Relaxed crystal structures

BaCr2As2 (I4/mmm), relaxed in PBE:
{"group": "I4/mmm", "cell": {"a": 4.072, "c": 13.186}, "sites": [["Ba", "2a", 0, 0, 0], ["Cr", "4d", 0, 0.5, 0.25], ["As", "4e", 0, 0, 0.359]]}

Cs2Cr7As6 (C2/m), relaxed in PBE:
{"group": "C2/m", "cell": {"a": 16.008, "b": 4.118, "c": 11.095, "beta": 117.27}, "sites": [["Cs", "4i", 0.608, 0, 0.4338], ["Cr", "2a", 0, 0, 0], ["Cr", "4i", 0.8443, 0, 0.0369], ["Cr", "4i", 0.3116, 0, 0.1436], ["Cr", "4i", 0.7134, 0, 0.1017], ["As", "4i", 0.45, 0, 0.0948], ["As", "4i", 0.8781, 0, 0.2828], ["As", "4i", 0.1732, 0, 0.2006]]}
